Relaxed structures from a DFT study of F on C's site at the C core of the basal 30° Shockley partial in SiC (P63mc)

They can include metastable forms and reference structures, such as a clean host or a free molecule. Learned potentials proposed many of the starting structures, and made any amorphous part.

The defect in the dipole's cell (C447FSi448, charge -1), relaxed in r2SCAN:
896
Lattice="19.1785 -20.1684 -0.681 18.2296 20.1684 0.7312 0 0 12.3107" pbc="T T T"
C 10.132 -0.47 0.012
C 15.399 -0.334 0.034
C 19.059 -2.834 0.144
Si 20.822 -2.199 0.123
C 17.262 -17.956 0.199
Si 20.823 -17.328 0.209
C 20.901 -5.354 0.235
Si 19.109 -4.729 0.218
C 13.752 -2.863 0.228
C 24.435 -2.8 0.179
Si 15.496 -2.221 0.16
Si 26.21 -2.137 0.194
C 15.548 -15.434 0.287
C 20.879 -15.438 0.258
Si 19.108 -14.807 0.265
C 19.137 -12.912 0.292
C 24.498 -12.925 0.322
Si 15.583 -12.287 0.322
Si 20.923 -12.289 0.295
C 15.593 -10.404 0.319
C 20.932 -10.397 0.303
Si 17.37 -9.771 0.298
Si 22.715 -9.764 0.325
C 12.035 -7.892 0.345
C 17.365 -7.88 0.276
C 22.708 -7.862 0.317
Si 15.585 -7.26 0.288
Si 20.921 -7.245 0.28
C 15.57 -5.377 0.253
Si 13.789 -4.753 0.29
Si 24.475 -4.697 0.275
C 13.804 -12.903 0.362
C 10.257 -10.387 0.423
C 26.288 -10.405 0.389
Si 12.037 -9.771 0.369
Si 10.255 -7.279 0.405
Si 26.286 -7.214 0.393
C 10.251 -5.413 0.403
C 26.282 -5.301 0.358
Si 10.222 -2.257 0.362
Si 28.071 -9.772 0.455
C 28.067 -7.858 0.48
Si 8.482 -4.77 0.511
Si 29.895 -4.701 0.546
C 31.673 -5.353 0.6
C 8.476 -2.904 0.574
C 29.939 -2.803 0.605
C 3.207 -2.845 0.68
Si 4.984 -2.215 0.675
Si 31.752 -2.193 0.694
C 5.009 -0.324 0.79
C 31.877 -0.298 0.841
Si 8.649 0.234 0.805
Si 3.286 0.317 0.802
Si 35.413 0.321 0.848
Si 30.141 0.344 0.912
C 3.406 2.208 0.893
C 8.824 2.127 1.044
C 30.2 2.243 1.026
Si 7.039 2.787 0.976
Si 33.734 2.846 0.965
C 7.081 4.688 1.015
Si 5.299 5.339 0.979
Si 7.111 7.856 1.05
Si 28.479 2.974 1.141
Si 10.697 5.291 1.137
Si 32.014 5.376 1.069
C 10.69 7.21 1.132
C 28.489 4.829 1.161
Si 26.709 5.424 1.238
C 26.708 7.301 1.23
Si 12.472 7.847 1.208
Si 28.487 7.909 1.17
C 12.465 9.75 1.218
Si 24.928 10.407 1.227
C 24.93 12.288 1.223
C 25 2.254 1.312
Si 12.531 2.787 1.341
C 12.502 4.688 1.252
C 23.183 4.755 1.318
Si 16.075 5.346 1.322
Si 21.405 5.375 1.338
C 16.052 7.244 1.281
C 21.385 7.267 1.307
Si 17.827 7.875 1.302
Si 23.154 7.901 1.283
C 17.818 9.765 1.293
C 23.15 9.78 1.266
Si 14.248 10.386 1.263
Si 19.597 10.4 1.294
C 14.253 12.289 1.285
C 19.603 12.293 1.305
Si 12.472 12.92 1.251
Si 17.827 12.915 1.313
Si 23.159 12.915 1.274
C 17.851 14.804 1.348
C 23.172 14.795 1.309
Si 16.08 15.437 1.345
Si 21.408 15.434 1.347
Si 25.076 0.354 1.433
C 14.354 2.191 1.403
C 19.709 2.216 1.419
Si 17.918 2.835 1.416
Si 23.225 2.867 1.367
C 17.866 4.725 1.351
C 16.127 17.333 1.408
Si 17.917 17.964 1.43
C 23.347 -0.297 1.519
Si 19.804 0.32 1.521
C 17.99 19.86 1.512
C 12.74 -0.349 1.589
C 18.054 -0.321 1.554
Si 14.471 0.293 1.55
C 19.92 -17.957 1.734
Si 18.16 -17.327 1.748
C 16.394 -2.845 1.707
C 21.735 -2.823 1.685
Si 18.149 -2.209 1.667
Si 23.504 -2.181 1.683
C 18.209 -15.438 1.798
Si 16.442 -14.804 1.826
Si 21.786 -14.812 1.807
C 21.815 -12.913 1.833
Si 18.25 -12.289 1.835
C 18.26 -10.401 1.837
Si 20.039 -9.767 1.838
C 14.701 -7.886 1.836
C 20.032 -7.872 1.821
Si 18.249 -7.252 1.809
C 12.913 -5.396 1.845
C 18.228 -5.365 1.768
C 23.585 -5.335 1.816
Si 16.442 -4.737 1.776
Si 21.785 -4.718 1.768
C 27.208 -2.722 1.815
Si 12.832 -2.231 1.759
C 16.468 -12.912 1.854
Si 12.923 -12.272 1.911
Si 23.605 -12.295 1.858
C 12.928 -10.396 1.901
C 23.61 -10.397 1.872
Si 14.705 -9.772 1.861
Si 25.395 -9.763 1.918
C 25.389 -7.849 1.922
Si 12.922 -7.268 1.871
Si 23.6 -7.232 1.86
Si 11.136 -4.767 1.918
Si 27.192 -4.656 1.903
C 11.111 -2.908 1.888
Si 9.366 -9.765 1.971
C 9.365 -7.89 1.955
Si 7.591 -7.265 2.024
Si 28.966 -7.227 2.037
C 7.596 -5.396 2.052
C 28.976 -5.32 2.053
Si 5.837 -4.742 2.116
Si 29.051 -2.16 2.145
Si 32.581 -4.724 2.164
C 5.853 -2.858 2.184
C 32.63 -2.826 2.233
Si 2.344 -2.206 2.236
Si 7.632 -2.229 2.158
Si 34.429 -2.202 2.275
C 7.662 -0.351 2.291
C 2.4 -0.311 2.326
Si 0.655 0.32 2.336
Si 5.953 0.296 2.327
Si 27.635 0.551 2.346
C 34.515 -0.306 2.376
Si 32.758 0.329 2.408
C 29.272 -0.293 2.456
C 6.096 2.187 2.474
C 32.841 2.219 2.5
Si 4.33 2.827 2.451
C 4.383 4.72 2.501
Si 9.789 2.714 2.644
Si 31.089 2.862 2.567
C 9.792 4.646 2.642
C 31.122 4.751 2.614
Si 8.003 5.303 2.576
C 8.007 7.22 2.594
C 27.62 2.37 2.704
Si 29.368 5.421 2.692
C 29.376 7.298 2.7
Si 9.792 7.844 2.662
C 9.787 9.753 2.684
Si 11.57 10.388 2.749
Si 25.852 2.921 2.822
C 25.827 4.794 2.795
Si 13.392 5.324 2.799
Si 24.054 5.401 2.841
C 13.375 7.23 2.762
C 18.722 7.256 2.847
C 24.044 7.285 2.819
Si 15.153 7.863 2.81
Si 20.493 7.886 2.844
Si 25.818 7.91 2.775
C 15.144 9.757 2.808
C 20.487 9.772 2.831
C 25.816 9.783 2.757
Si 16.925 10.393 2.831
Si 22.263 10.407 2.811
C 11.57 12.298 2.775
C 16.932 12.29 2.847
C 22.269 12.294 2.816
Si 15.153 12.913 2.835
Si 20.496 12.917 2.845
C 11.633 2.16 2.868
C 22.36 2.231 2.924
Si 15.238 2.819 2.937
Si 20.579 2.848 2.944
C 15.192 4.712 2.862
C 20.529 4.737 2.888
Si 18.745 5.361 2.884
C 15.177 14.806 2.868
C 20.516 14.803 2.881
Si 18.749 15.437 2.897
C 26.056 -0.247 2.987
Si 22.449 0.336 3.037
C 17.042 2.206 2.964
C 18.79 17.33 2.959
C 15.399 -0.331 3.107
C 20.705 -0.311 3.078
Si 11.786 0.254 3.114
Si 17.144 0.31 3.074
C 19.056 -2.835 3.219
Si 15.485 -2.217 3.233
Si 20.818 -2.199 3.2
C 17.263 -17.956 3.277
Si 20.829 -17.332 3.286
C 20.881 -15.44 3.336
Si 19.109 -14.808 3.342
C 15.565 -5.375 3.329
C 20.9 -5.354 3.313
Si 19.108 -4.729 3.295
C 13.741 -2.86 3.3
C 24.451 -2.788 3.256
Si 26.237 -2.118 3.278
C 10.203 -0.476 3.327
C 15.549 -15.434 3.364
C 13.805 -12.903 3.439
C 19.138 -12.913 3.37
C 24.498 -12.925 3.399
Si 15.584 -12.287 3.4
Si 20.924 -12.29 3.372
C 15.593 -10.403 3.396
C 20.932 -10.398 3.38
Si 12.037 -9.769 3.445
Si 17.369 -9.771 3.376
Si 22.714 -9.764 3.403
C 12.035 -7.89 3.421
C 17.364 -7.879 3.354
C 22.707 -7.863 3.394
Si 15.583 -7.258 3.365
Si 20.92 -7.245 3.358
C 26.284 -5.301 3.434
Si 13.781 -4.747 3.362
Si 24.481 -4.691 3.352
C 10.257 -10.386 3.5
C 26.288 -10.405 3.467
Si 28.072 -9.773 3.533
Si 10.256 -7.269 3.479
Si 26.287 -7.214 3.47
C 10.254 -5.403 3.477
Si 10.237 -2.251 3.459
C 28.068 -7.858 3.557
Si 8.485 -4.764 3.585
Si 29.894 -4.702 3.628
C 31.672 -5.353 3.679
C 8.48 -2.902 3.652
C 29.935 -2.805 3.695
Si 4.999 -2.213 3.749
C 3.216 -2.842 3.758
Si 31.746 -2.188 3.779
Si 8.665 0.235 3.843
C 5.054 -0.322 3.853
C 31.856 -0.294 3.938
Si 3.316 0.314 3.873
Si 35.417 0.321 3.927
Si 30.1 0.352 4.007
C 3.415 2.206 3.97
Si 7.045 2.787 4.045
Si 33.735 2.846 4.043
C 8.824 2.131 4.114
C 30.202 2.241 4.11
C 7.081 4.69 4.091
Si 5.3 5.338 4.055
Si 32.016 5.376 4.146
Si 7.111 7.856 4.127
Si 28.473 2.93 4.228
C 28.485 4.805 4.243
Si 10.697 5.288 4.21
C 10.69 7.209 4.21
Si 28.486 7.911 4.247
C 12.502 4.687 4.33
Si 26.711 5.419 4.316
C 26.709 7.298 4.307
Si 12.472 7.846 4.286
C 12.465 9.75 4.297
C 23.151 9.78 4.344
Si 14.248 10.386 4.341
Si 24.928 10.407 4.304
C 24.931 12.287 4.302
Si 12.472 12.919 4.329
C 25 2.263 4.386
Si 12.531 2.784 4.407
Si 23.225 2.868 4.441
C 17.867 4.726 4.43
C 23.183 4.756 4.395
Si 16.075 5.346 4.399
Si 21.405 5.375 4.415
C 16.052 7.244 4.36
C 21.385 7.267 4.385
Si 17.827 7.875 4.38
Si 23.154 7.901 4.36
C 17.818 9.765 4.371
Si 19.597 10.4 4.372
C 14.253 12.289 4.363
C 19.604 12.293 4.383
Si 17.828 12.915 4.392
Si 23.161 12.916 4.351
C 17.852 14.804 4.426
C 23.176 14.796 4.387
Si 16.081 15.437 4.423
Si 21.413 15.436 4.425
Si 25.114 0.371 4.494
C 14.358 2.192 4.481
C 19.71 2.216 4.497
Si 17.919 2.835 4.493
C 16.129 17.332 4.486
Si 17.92 17.964 4.508
C 18.059 -0.321 4.629
C 23.366 -0.288 4.579
Si 14.487 0.292 4.63
Si 19.805 0.32 4.598
C 17.994 19.859 4.593
Si 18.149 -2.209 4.742
C 12.77 -0.351 4.687
C 19.926 -17.959 4.812
Si 18.163 -17.33 4.825
C 18.229 -5.365 4.845
Si 16.442 -4.738 4.85
Si 21.787 -4.717 4.844
C 16.395 -2.846 4.779
C 21.738 -2.82 4.759
Si 12.839 -2.23 4.837
Si 23.508 -2.174 4.755
C 18.211 -15.439 4.876
Si 16.443 -14.805 4.904
Si 21.788 -14.814 4.884
C 16.469 -12.913 4.931
C 21.815 -12.914 4.91
Si 18.25 -12.29 4.912
Si 23.606 -12.296 4.935
C 18.26 -10.402 4.914
C 23.61 -10.397 4.95
Si 14.705 -9.772 4.938
Si 20.039 -9.768 4.915
C 14.702 -7.887 4.914
C 20.032 -7.872 4.898
Si 12.923 -7.269 4.946
Si 18.249 -7.252 4.886
Si 23.6 -7.232 4.936
C 12.915 -5.399 4.921
C 23.586 -5.336 4.89
C 27.198 -2.732 4.896
Si 12.923 -12.272 4.987
C 12.929 -10.396 4.977
Si 9.366 -9.765 5.047
Si 25.395 -9.763 4.996
C 9.366 -7.889 5.03
C 25.39 -7.849 4.999
Si 11.139 -4.769 4.996
Si 27.19 -4.66 4.982
C 11.118 -2.915 4.993
Si 7.593 -7.264 5.101
Si 28.966 -7.229 5.115
C 7.6 -5.394 5.131
C 28.974 -5.324 5.132
Si 5.841 -4.741 5.194
Si 32.582 -4.726 5.241
Si 7.644 -2.227 5.226
Si 29.022 -2.149 5.224
C 5.863 -2.857 5.264
C 32.634 -2.829 5.308
Si 2.354 -2.206 5.313
Si 34.431 -2.202 5.351
C 2.426 -0.312 5.403
C 7.693 -0.348 5.372
Si 0.669 0.318 5.414
Si 5.981 0.295 5.402
C 29.161 -0.263 5.517
C 34.521 -0.307 5.45
Si 32.77 0.33 5.476
Si 4.337 2.825 5.527
C 6.104 2.187 5.551
C 32.844 2.221 5.577
Si 31.093 2.865 5.641
C 4.386 4.719 5.578
Si 9.786 2.712 5.706
C 9.793 4.643 5.718
C 31.124 4.753 5.691
Si 8.002 5.302 5.65
C 8.007 7.218 5.672
Si 9.793 7.84 5.739
C 27.591 2.374 5.777
Si 29.37 5.424 5.761
C 13.374 7.225 5.842
C 29.376 7.299 5.775
C 9.787 9.751 5.763
C 25.816 9.783 5.835
Si 11.569 10.387 5.826
C 11.63 2.152 5.939
Si 25.837 2.931 5.896
C 15.192 4.711 5.941
C 25.822 4.8 5.874
Si 13.391 5.318 5.876
Si 24.051 5.404 5.919
C 18.722 7.256 5.925
C 24.042 7.287 5.896
Si 15.152 7.861 5.888
Si 20.494 7.886 5.922
Si 25.817 7.91 5.852
C 15.143 9.756 5.886
C 20.487 9.772 5.909
Si 16.925 10.392 5.908
Si 22.264 10.407 5.888
C 11.569 12.297 5.853
C 16.931 12.289 5.924
C 22.27 12.295 5.894
Si 15.153 12.912 5.912
Si 20.497 12.918 5.923
C 15.178 14.805 5.946
C 25.949 -0.284 6.043
C 17.045 2.206 6.043
C 22.364 2.231 6.002
Si 15.241 2.818 6.011
Si 20.581 2.848 6.022
C 20.53 4.737 5.965
Si 18.746 5.36 5.961
C 20.519 14.804 5.959
Si 18.751 15.437 5.975
C 18.795 17.332 6.037
Si 22.46 0.336 6.106
Si 27.59 0.555 6.139
C 15.427 -0.336 6.181
C 20.713 -0.311 6.154
Si 11.792 0.251 6.184
Si 17.161 0.31 6.15
C 19.058 -2.834 6.296
C 24.434 -2.8 6.335
Si 15.499 -2.223 6.308
Si 20.821 -2.199 6.276
Si 26.209 -2.137 6.349
C 17.263 -17.957 6.355
Si 20.834 -17.334 6.363
C 15.548 -15.434 6.442
C 20.884 -15.442 6.413
Si 19.111 -14.81 6.42
C 19.139 -12.914 6.447
Si 20.925 -12.291 6.45
C 17.366 -7.881 6.431
Si 15.586 -7.261 6.441
Si 20.921 -7.245 6.435
C 15.572 -5.379 6.407
C 20.901 -5.354 6.39
Si 13.791 -4.758 6.433
Si 19.109 -4.729 6.371
Si 24.475 -4.697 6.43
C 13.756 -2.873 6.374
C 13.804 -12.903 6.516
C 24.499 -12.926 6.477
Si 15.584 -12.288 6.477
C 15.593 -10.405 6.473
C 20.932 -10.399 6.458
C 26.288 -10.407 6.545
Si 12.038 -9.771 6.522
Si 17.37 -9.772 6.453
Si 22.715 -9.764 6.481
C 12.036 -7.892 6.499
C 22.708 -7.862 6.472
Si 26.286 -7.214 6.549
C 26.282 -5.301 6.514
C 10.257 -10.387 6.577
Si 28.071 -9.774 6.611
C 28.067 -7.859 6.635
Si 10.256 -7.279 6.554
C 10.255 -5.414 6.554
Si 10.249 -2.253 6.554
C 10.256 -0.476 6.619
Si 8.489 -4.766 6.66
Si 29.895 -4.701 6.701
C 8.491 -2.898 6.734
C 31.672 -5.353 6.756
C 3.225 -2.84 6.838
C 29.939 -2.803 6.761
Si 5.012 -2.215 6.826
Si 31.751 -2.193 6.849
C 5.096 -0.323 6.943
Si 8.687 0.245 6.922
C 31.876 -0.298 6.997
Si 3.337 0.312 6.957
Si 35.415 0.321 7.003
C 3.424 2.203 7.048
Si 30.14 0.344 7.067
Si 7.045 2.79 7.118
Si 33.735 2.846 7.121
Si 5.3 5.337 7.132
C 8.823 2.134 7.188
C 30.199 2.243 7.181
C 7.082 4.688 7.169
Si 32.015 5.376 7.224
Si 7.112 7.853 7.204
Si 28.479 2.974 7.296
C 28.489 4.829 7.316
Si 10.694 5.278 7.287
C 10.689 7.201 7.289
Si 28.487 7.909 7.324
C 12.499 4.671 7.413
Si 26.709 5.424 7.393
C 16.053 7.243 7.438
C 26.708 7.301 7.385
Si 12.471 7.844 7.364
Si 23.154 7.901 7.438
C 12.464 9.748 7.374
C 17.818 9.765 7.449
C 23.151 9.78 7.422
Si 14.248 10.385 7.419
Si 19.597 10.4 7.449
Si 24.928 10.407 7.382
C 14.252 12.288 7.441
C 24.932 12.288 7.379
Si 12.472 12.919 7.407
Si 23.162 12.917 7.429
C 25 2.254 7.467
Si 12.531 2.769 7.471
Si 23.225 2.867 7.522
C 17.867 4.725 7.508
C 23.183 4.755 7.473
Si 16.076 5.345 7.477
Si 21.405 5.375 7.493
C 21.385 7.267 7.463
Si 17.828 7.875 7.458
C 19.603 12.293 7.46
Si 17.827 12.915 7.469
C 17.851 14.804 7.503
C 23.179 14.799 7.465
Si 16.08 15.437 7.501
Si 21.415 15.436 7.503
Si 25.075 0.354 7.588
C 14.36 2.183 7.559
C 19.712 2.216 7.575
Si 17.921 2.835 7.571
C 16.129 17.333 7.564
Si 17.919 17.964 7.585
C 12.831 -0.382 7.74
C 18.064 -0.321 7.711
C 23.346 -0.297 7.675
Si 14.541 0.287 7.698
Si 19.81 0.32 7.677
C 17.993 19.859 7.667
C 21.734 -2.823 7.839
Si 18.154 -2.21 7.821
Si 23.503 -2.181 7.837
C 19.925 -17.959 7.887
Si 18.162 -17.329 7.902
C 18.231 -5.366 7.923
Si 16.445 -4.74 7.928
Si 21.785 -4.718 7.923
C 16.4 -2.847 7.859
Si 12.883 -2.264 7.912
C 18.211 -15.439 7.953
Si 16.443 -14.805 7.981
Si 21.789 -14.815 7.962
C 16.469 -12.912 8.008
C 21.816 -12.916 7.988
Si 18.25 -12.29 7.99
Si 23.606 -12.297 8.012
C 18.26 -10.402 7.992
C 23.61 -10.398 8.028
Si 14.707 -9.775 8.016
Si 20.039 -9.768 7.992
C 14.707 -7.892 7.991
C 20.033 -7.872 7.976
Si 12.929 -7.28 8.024
Si 18.25 -7.253 7.963
Si 23.599 -7.232 8.015
C 12.928 -5.41 7.999
C 23.585 -5.336 7.971
C 27.207 -2.722 7.97
Si 12.923 -12.273 8.066
C 12.929 -10.397 8.055
Si 9.366 -9.767 8.125
Si 25.395 -9.764 8.073
C 9.366 -7.89 8.109
C 25.389 -7.85 8.077
Si 11.155 -4.815 8.063
Si 27.192 -4.656 8.059
C 11.147 -2.952 8.066
Si 7.593 -7.267 8.179
Si 28.966 -7.228 8.192
C 7.601 -5.391 8.21
C 28.976 -5.32 8.208
Si 5.84 -4.742 8.274
Si 32.58 -4.724 8.319
C 5.874 -2.851 8.35
Si 7.656 -2.232 8.303
Si 29.051 -2.16 8.3
C 32.629 -2.827 8.387
Si 2.349 -2.206 8.387
Si 34.428 -2.202 8.429
C 2.415 -0.312 8.469
C 7.79 -0.348 8.521
C 34.513 -0.307 8.529
Si 0.663 0.319 8.485
Si 6.008 0.293 8.51
Si 27.634 0.551 8.501
C 29.272 -0.293 8.611
Si 32.758 0.329 8.562
C 6.114 2.182 8.632
Si 4.336 2.822 8.607
C 32.84 2.219 8.654
Si 31.089 2.862 8.722
C 4.389 4.715 8.657
Si 8.002 5.296 8.728
Si 9.771 2.695 8.778
C 9.794 4.623 8.802
C 31.122 4.751 8.769
Si 29.368 5.421 8.847
C 8.009 7.213 8.751
Si 9.793 7.84 8.816
C 9.787 9.749 8.84
C 27.619 2.37 8.859
C 13.375 7.223 8.917
C 29.375 7.298 8.855
Si 25.818 7.909 8.93
C 25.817 9.783 8.913
Si 11.569 10.387 8.904
C 11.569 12.297 8.93
C 11.614 2.09 9.024
Si 25.852 2.92 8.977
C 15.192 4.709 9.018
C 20.529 4.737 9.043
C 25.827 4.793 8.95
Si 13.393 5.317 8.951
Si 18.746 5.361 9.039
Si 24.054 5.4 8.997
C 18.722 7.256 9.003
C 24.044 7.285 8.974
Si 15.153 7.861 8.965
Si 20.494 7.886 9
C 15.143 9.756 8.963
C 20.487 9.772 8.986
Si 16.925 10.392 8.986
Si 22.263 10.407 8.965
C 16.931 12.29 9.002
C 22.269 12.295 8.97
Si 15.152 12.913 8.99
Si 20.496 12.918 8.999
C 15.177 14.806 9.023
C 20.517 14.804 9.034
C 26.055 -0.247 9.142
C 17.045 2.206 9.121
C 22.36 2.231 9.08
Si 15.242 2.818 9.091
Si 20.58 2.849 9.1
Si 18.75 15.437 9.051
C 18.793 17.331 9.112
C 20.707 -0.311 9.236
Si 12.001 0.261 9.211
Si 17.165 0.31 9.235
Si 22.45 0.336 9.194
C 15.426 -0.335 9.273
C 17.263 -17.956 9.431
Si 20.827 -17.331 9.44
C 19.057 -2.835 9.376
C 24.45 -2.788 9.411
Si 15.509 -2.224 9.391
Si 20.819 -2.199 9.356
Si 26.237 -2.118 9.433
F 10.502 -0.7 9.41
C 15.549 -15.434 9.519
C 20.881 -15.44 9.491
Si 19.109 -14.808 9.497
C 19.138 -12.913 9.525
Si 20.924 -12.29 9.527
C 20.932 -10.398 9.535
Si 17.371 -9.773 9.531
C 17.367 -7.881 9.509
C 22.707 -7.863 9.55
Si 15.588 -7.263 9.52
Si 20.92 -7.245 9.513
C 15.574 -5.381 9.486
C 20.9 -5.354 9.469
Si 13.795 -4.764 9.519
Si 19.109 -4.729 9.451
Si 24.481 -4.691 9.507
C 13.766 -2.875 9.46
C 13.805 -12.903 9.594
C 24.5 -12.928 9.555
Si 15.584 -12.288 9.555
C 15.594 -10.405 9.551
C 26.288 -10.407 9.622
Si 12.038 -9.773 9.601
Si 22.714 -9.765 9.558
C 12.037 -7.893 9.577
Si 10.256 -7.285 9.636
Si 26.286 -7.214 9.625
C 10.258 -5.411 9.637
C 26.284 -5.301 9.589
Si 10.294 -2.523 9.627
C 10.257 -10.386 9.656
Si 28.071 -9.773 9.688
C 28.068 -7.858 9.712
Si 8.482 -4.785 9.744
C 31.672 -5.353 9.834
Si 29.894 -4.702 9.783
C 8.508 -2.876 9.818
C 3.214 -2.842 9.912
C 29.935 -2.805 9.85
Si 4.993 -2.214 9.903
Si 31.746 -2.188 9.934
C 5.048 -0.321 10.001
Si 3.306 0.315 10.02
C 31.856 -0.294 10.093
Si 35.416 0.321 10.078
C 3.414 2.206 10.124
Si 8.504 0.275 10.214
Si 30.1 0.352 10.162
Si 7.024 2.788 10.208
Si 33.735 2.847 10.197
Si 5.299 5.336 10.212
C 8.847 2.108 10.292
C 30.202 2.241 10.265
C 7.087 4.682 10.25
Si 32.016 5.376 10.301
Si 7.113 7.854 10.282
Si 28.473 2.93 10.383
C 28.485 4.805 10.398
Si 10.694 5.282 10.367
C 10.689 7.203 10.364
Si 12.471 7.845 10.44
Si 28.486 7.911 10.402
C 25 2.263 10.542
C 12.497 4.673 10.478
Si 26.711 5.419 10.471
C 16.053 7.243 10.515
C 21.385 7.267 10.54
C 26.709 7.298 10.462
Si 17.828 7.875 10.536
Si 23.154 7.901 10.515
C 12.464 9.749 10.451
C 17.818 9.765 10.526
C 23.151 9.78 10.498
Si 14.248 10.386 10.496
Si 19.597 10.4 10.527
Si 24.928 10.406 10.459
C 14.252 12.288 10.518
C 19.603 12.293 10.537
C 24.93 12.288 10.456
Si 12.472 12.919 10.484
Si 17.827 12.914 10.546
Si 23.159 12.915 10.505
C 23.174 14.796 10.54
Si 25.114 0.371 10.649
C 14.352 2.185 10.635
Si 12.528 2.778 10.578
Si 23.226 2.868 10.597
C 17.867 4.726 10.585
C 23.183 4.756 10.551
Si 16.076 5.345 10.555
Si 21.405 5.375 10.57
C 17.851 14.804 10.58
Si 16.08 15.437 10.578
Si 21.409 15.435 10.579
C 16.128 17.332 10.64
C 23.366 -0.288 10.736
C 19.71 2.216 10.654
Si 17.92 2.835 10.65
Si 17.918 17.964 10.66
C 17.992 19.859 10.74
C 12.755 -0.364 10.816
C 18.061 -0.321 10.794
Si 14.506 0.29 10.785
Si 19.808 0.32 10.758
C 16.4 -2.847 10.942
C 21.738 -2.82 10.915
Si 18.154 -2.21 10.902
Si 23.508 -2.174 10.91
C 19.921 -17.957 10.965
Si 18.159 -17.328 10.98
C 18.209 -15.438 11.031
Si 21.784 -14.81 11.04
Si 18.25 -7.253 11.042
C 18.23 -5.366 11.002
C 23.586 -5.336 11.045
Si 16.445 -4.739 11.009
Si 21.787 -4.717 11
Si 12.874 -2.256 10.995
Si 16.442 -14.805 11.059
C 16.468 -12.912 11.087
C 21.815 -12.912 11.066
Si 12.923 -12.272 11.143
Si 18.25 -12.289 11.068
Si 23.606 -12.296 11.091
C 12.929 -10.396 11.133
C 18.26 -10.402 11.07
C 23.61 -10.397 11.105
Si 14.707 -9.775 11.094
Si 20.039 -9.768 11.07
C 14.706 -7.891 11.069
C 20.033 -7.872 11.054
Si 12.929 -7.28 11.105
Si 23.6 -7.232 11.091
C 12.927 -5.41 11.081
Si 27.19 -4.66 11.137
C 27.199 -2.732 11.051
Si 9.366 -9.767 11.204
Si 25.395 -9.763 11.15
C 9.365 -7.89 11.187
C 25.39 -7.849 11.154
Si 11.155 -4.816 11.168
C 11.154 -2.948 11.15
Si 7.59 -7.268 11.256
Si 28.966 -7.229 11.27
C 7.595 -5.391 11.285
C 28.974 -5.324 11.287
Si 5.829 -4.747 11.35
Si 32.582 -4.725 11.396
C 5.846 -2.864 11.418
Si 7.609 -2.235 11.411
Si 29.022 -2.149 11.379
C 32.634 -2.829 11.463
Si 2.343 -2.206 11.466
Si 34.431 -2.202 11.505
C 2.407 -0.311 11.547
C 7.56 -0.361 11.611
C 34.522 -0.307 11.604
Si 0.656 0.319 11.563
Si 5.879 0.304 11.588
Si 32.77 0.331 11.631
C 29.161 -0.263 11.672
C 6.086 2.189 11.712
C 32.844 2.221 11.732
Si 4.321 2.834 11.687
C 4.382 4.723 11.735
Si 31.093 2.865 11.796
C 31.124 4.753 11.846
Si 8.002 5.303 11.813
C 8.007 7.218 11.828
C 27.591 2.374 11.932
Si 9.797 2.725 11.897
C 9.792 4.645 11.879
Si 29.37 5.424 11.917
C 29.376 7.299 11.93
Si 9.793 7.842 11.894
C 9.787 9.751 11.917
C 25.822 4.8 12.03
Si 13.391 5.319 12.031
C 13.374 7.225 11.992
Si 15.153 7.861 12.042
Si 25.817 7.909 12.007
C 15.143 9.756 12.041
C 25.816 9.783 11.99
Si 11.569 10.387 11.981
Si 22.263 10.407 12.043
C 11.57 12.297 12.008
C 22.268 12.294 12.048
C 11.631 2.156 12.105
Si 25.838 2.931 12.052
C 15.191 4.71 12.093
C 20.53 4.737 12.121
Si 18.746 5.36 12.117
Si 24.051 5.404 12.074
C 18.722 7.256 12.081
C 24.042 7.287 12.052
Si 20.494 7.886 12.077
C 20.487 9.772 12.064
Si 16.925 10.392 12.063
C 16.931 12.29 12.079
Si 15.153 12.913 12.067
Si 20.496 12.917 12.077
C 15.178 14.805 12.1
C 20.515 14.803 12.112
Si 18.748 15.437 12.129
C 25.95 -0.284 12.199
C 17.04 2.205 12.197
C 22.364 2.231 12.157
Si 15.237 2.818 12.172
Si 20.581 2.848 12.178
C 18.789 17.33 12.19
C 20.714 -0.311 12.312
Si 11.779 0.255 12.327
Si 17.147 0.31 12.31
Si 22.461 0.336 12.263
Si 27.59 0.555 12.295
